Relaxed structures from a DFT study of B2H6 adsorbed on β-Si3N4(0001) with 6.0 NH2 and 6.0 NH per nm²

They can include metastable forms and reference structures, such as a clean host or a free molecule. Learned potentials proposed many of the starting structures, and made any amorphous part.

A slab (B2H51N69Si45), relaxed in r2SCAN+rVV10 with the first 60 atoms held:
167
Lattice="13.1581 0 0 -6.5791 11.3953 0 0 0 30" pbc="T T F"
H 10.907 0.976 5
H 6.859 1.361 5
H 1.971 1.461 5
H 4.328 4.775 5
H 0.28 5.159 5
H 8.55 5.26 5
H -2.251 8.573 5
H 6.859 8.957 5
H 1.971 9.058 5
H 4.546 1.866 5.36
H -0.657 2.727 5.36
H 9.268 3.005 5.359
H -2.033 5.664 5.36
H 5.922 6.525 5.36
H 2.689 6.803 5.359
H 4.546 9.463 5.36
H -0.657 10.323 5.36
H -3.89 10.602 5.359
N 8.772 0 6.197
Si 10.487 0.212 6.197
Si 7.731 1.379 6.197
Si 1.52 2.207 6.197
N -0.203 2.392 6.197
N 4.609 2.426 6.197
N 8.752 2.779 6.197
N 2.193 3.798 6.197
Si 3.908 4.011 6.197
Si 1.152 5.177 6.197
Si 8.099 6.006 6.197
N -1.97 6.225 6.197
N 6.376 6.191 6.197
N 2.173 6.577 6.197
N -4.386 7.597 6.197
Si -2.672 7.809 6.197
Si 7.731 8.975 6.197
Si 1.52 9.804 6.197
N -0.203 9.989 6.197
N 4.609 10.023 6.197
N -4.406 10.375 6.197
N 4.386 0 7.649
N 10.985 1.02 7.649
N 1.97 1.372 7.649
N 6.782 1.406 7.649
Si 5.059 1.591 7.649
Si -1.152 2.42 7.649
Si 9.251 3.586 7.649
N -2.193 3.799 7.649
N 4.406 4.818 7.649
N 0.203 5.205 7.649
N 8.549 5.171 7.649
Si -1.52 5.389 7.649
Si 5.427 6.218 7.649
Si 2.672 7.384 7.649
N 4.386 7.597 7.649
N -2.173 8.617 7.649
N 1.97 8.969 7.649
N 6.782 9.003 7.649
Si 5.059 9.188 7.649
Si -1.152 10.017 7.649
Si -3.908 11.183 7.649
N 8.772 0 9.131
Si 10.493 0.201 9.102
Si 7.738 1.39 9.101
Si 1.506 2.208 9.101
N -0.219 2.392 9.095
N 4.617 2.413 9.095
N 8.76 2.792 9.095
N 2.193 3.799 9.131
Si 3.914 3.999 9.102
Si 1.159 5.189 9.102
Si 8.085 6.006 9.102
N -1.962 6.211 9.095
N 6.36 6.19 9.095
N 2.181 6.591 9.095
N -4.386 7.597 9.131
Si -2.665 7.797 9.101
Si 7.738 8.987 9.102
Si 1.506 9.805 9.102
N -0.219 9.989 9.095
N 4.617 10.01 9.095
N -4.399 10.389 9.095
N 10.99 1.003 10.557
N 1.953 1.377 10.555
N 6.794 1.419 10.555
Si 5.075 1.587 10.556
Si -1.164 2.408 10.557
Si 9.245 3.602 10.557
N 4.411 4.802 10.556
N 0.216 5.218 10.557
N 8.531 5.175 10.557
Si -1.504 5.385 10.557
Si 5.416 6.207 10.557
Si 2.667 7.4 10.557
N 4.386 7.597 10.649
N -2.168 8.6 10.555
N 1.953 8.973 10.557
N 6.794 9.016 10.557
Si 5.075 9.184 10.557
Si -1.163 10.005 10.556
Si -3.912 11.199 10.555
N 4.386 0 10.65
N -2.194 3.798 10.65
N -0.157 2.419 11.939
N 4.562 2.454 11.937
N 8.75 2.725 11.939
N 6.422 6.219 11.939
N -2.016 6.252 11.939
N 2.174 6.524 11.939
N -0.157 10.016 11.937
N 4.562 10.05 11.939
N -4.406 10.321 11.936
Si 10.476 0.227 12.02
Si 7.722 1.362 12.018
Si 1.538 2.211 12.016
Si 3.898 4.027 12.02
Si 1.144 5.162 12.02
Si 8.117 6.008 12.02
Si -2.681 7.825 12.017
Si 7.723 8.959 12.02
Si 1.538 9.805 12.02
N 8.771 0 12.183
N 2.194 3.799 12.183
N -4.385 7.598 12.183
H 4.149 1.821 12.621
H 9.506 2.681 12.622
H -0.496 3.097 12.621
H -2.435 5.62 12.621
H 2.929 6.481 12.622
H 6.081 6.893 12.623
H 4.148 9.417 12.623
H -3.647 10.273 12.614
H -0.495 10.695 12.619
N 10.914 1.13 13.428
N 6.715 1.29 13.423
N 2.099 1.37 13.422
N 4.338 4.926 13.429
N 0.144 5.089 13.428
N 8.679 5.177 13.428
N -2.239 8.732 13.423
N 6.727 8.894 13.431
N 2.096 8.974 13.429
H 1.752 0.429 13.552
H 11.893 1.335 13.565
H 6.061 2.047 13.563
H 8.366 4.227 13.565
H 5.318 5.13 13.564
H -0.524 5.834 13.565
H 1.783 8.024 13.564
H -1.255 8.921 13.557
H 6.059 9.64 13.564
H 10.479 0.811 14.282
H 7.201 1.062 14.279
H 2.029 1.903 14.278
H 3.906 4.602 14.283
H 0.638 4.874 14.282
H 8.619 5.715 14.282
H -2.668 8.403 14.277
H 7.226 8.689 14.286
H 2.028 9.511 14.283
H -2.621 11.135 15.06
H 4.874 1.356 15.926
H -0.797 10.881 15.944
B 4.809 0.169 15.969
B -3.334 10.804 16.115
H 2.266 0.082 16.16
H -3.4 9.618 16.185
H -2.489 11.227 17.023

A slab (B2H51N69Si45), relaxed in r2SCAN+rVV10 with the first 60 atoms held:
167
Lattice="13.1581 0 0 -6.5791 11.3953 0 0 0 30" pbc="T T F"
H 10.907 0.976 5
H 6.859 1.361 5
H 1.971 1.461 5
H 4.328 4.775 5
H 0.28 5.159 5
H 8.55 5.26 5
H -2.251 8.573 5
H 6.859 8.957 5
H 1.971 9.058 5
H 4.546 1.866 5.36
H -0.657 2.727 5.36
H 9.268 3.005 5.359
H -2.033 5.664 5.36
H 5.922 6.525 5.36
H 2.689 6.803 5.359
H 4.546 9.463 5.36
H -0.657 10.323 5.36
H -3.89 10.602 5.359
N 8.772 0 6.197
Si 10.487 0.212 6.197
Si 7.731 1.379 6.197
Si 1.52 2.207 6.197
N -0.203 2.392 6.197
N 4.609 2.426 6.197
N 8.752 2.779 6.197
N 2.193 3.798 6.197
Si 3.908 4.011 6.197
Si 1.152 5.177 6.197
Si 8.099 6.006 6.197
N -1.97 6.225 6.197
N 6.376 6.191 6.197
N 2.173 6.577 6.197
N -4.386 7.597 6.197
Si -2.672 7.809 6.197
Si 7.731 8.975 6.197
Si 1.52 9.804 6.197
N -0.203 9.989 6.197
N 4.609 10.023 6.197
N -4.406 10.375 6.197
N 4.386 0 7.649
N 10.985 1.02 7.649
N 1.97 1.372 7.649
N 6.782 1.406 7.649
Si 5.059 1.591 7.649
Si -1.152 2.42 7.649
Si 9.251 3.586 7.649
N -2.193 3.799 7.649
N 4.406 4.818 7.649
N 0.203 5.205 7.649
N 8.549 5.171 7.649
Si -1.52 5.389 7.649
Si 5.427 6.218 7.649
Si 2.672 7.384 7.649
N 4.386 7.597 7.649
N -2.173 8.617 7.649
N 1.97 8.969 7.649
N 6.782 9.003 7.649
Si 5.059 9.188 7.649
Si -1.152 10.017 7.649
Si -3.908 11.183 7.649
N 8.772 0 9.131
Si 10.493 0.2 9.102
Si 7.738 1.39 9.101
Si 1.506 2.208 9.101
N -0.219 2.392 9.095
N 4.617 2.413 9.095
N 8.76 2.792 9.095
N 2.193 3.798 9.131
Si 3.914 3.999 9.103
Si 1.159 5.189 9.102
Si 8.085 6.006 9.102
N -1.962 6.212 9.095
N 6.36 6.19 9.095
N 2.181 6.59 9.095
N -4.386 7.597 9.131
Si -2.665 7.797 9.101
Si 7.737 8.987 9.102
Si 1.506 9.805 9.102
N -0.219 9.989 9.095
N 4.617 10.01 9.095
N -4.399 10.389 9.095
N 10.99 1.002 10.557
N 1.953 1.375 10.555
N 6.795 1.42 10.555
Si 5.076 1.587 10.557
Si -1.164 2.408 10.556
Si 9.246 3.602 10.556
N -2.193 3.799 10.649
N 4.41 4.801 10.557
N 0.216 5.218 10.557
N 8.531 5.175 10.556
Si -1.504 5.386 10.557
Si 5.415 6.206 10.557
Si 2.667 7.4 10.557
N 4.386 7.597 10.649
N -2.169 8.6 10.555
N 1.952 8.973 10.557
N 6.794 9.016 10.557
Si 5.074 9.184 10.557
Si -1.162 10.005 10.556
Si -3.912 11.198 10.556
N 4.386 0 10.651
N -0.158 2.42 11.938
N 4.56 2.452 11.938
N 8.754 2.725 11.937
N 6.421 6.218 11.939
N -2.017 6.251 11.939
N 2.175 6.522 11.939
N -0.158 10.015 11.939
N 4.562 10.049 11.939
N -4.406 10.321 11.937
Si 10.476 0.227 12.02
Si 7.724 1.363 12.018
Si 1.537 2.209 12.015
Si 3.897 4.026 12.021
Si 1.144 5.161 12.02
Si 8.116 6.007 12.02
Si -2.684 7.824 12.016
Si 7.722 8.959 12.02
Si 1.537 9.805 12.02
N 8.771 0 12.182
N 2.193 3.797 12.183
N -4.387 7.597 12.183
H 4.157 1.821 12.628
H 9.509 2.682 12.621
H -0.495 3.1 12.619
H -2.436 5.619 12.62
H 2.929 6.48 12.623
H 6.08 6.892 12.623
H 4.145 9.417 12.622
H -3.652 10.278 12.621
H -0.496 10.693 12.622
N 10.914 1.13 13.427
N 6.72 1.296 13.42
N 2.082 1.368 13.43
N 4.337 4.923 13.431
N 0.144 5.088 13.428
N 8.678 5.176 13.428
N -2.236 8.724 13.429
N 6.724 8.891 13.429
N 2.097 8.974 13.429
H 1.722 0.43 13.551
H 11.893 1.338 13.563
H 6.061 2.046 13.566
H 8.365 4.225 13.563
H 5.318 5.125 13.563
H -0.525 5.833 13.563
H 1.783 8.023 13.562
H -1.248 8.901 13.55
H 6.053 9.634 13.563
H 10.479 0.812 14.282
H 7.193 1.045 14.276
H 1.966 1.906 14.278
H 3.914 4.585 14.284
H 0.64 4.878 14.283
H 8.614 5.711 14.282
H -2.641 8.36 14.281
H 7.219 8.679 14.284
H 2.023 9.509 14.283
H -2.491 11.316 14.959
H 4.597 1.818 15.5
H -0.695 10.534 15.509
B 4.01 0.857 15.882
B -1.813 10.678 15.89
H 2.902 0.934 16.307
H -2.446 9.767 16.318
H 4.759 0.251 16.78
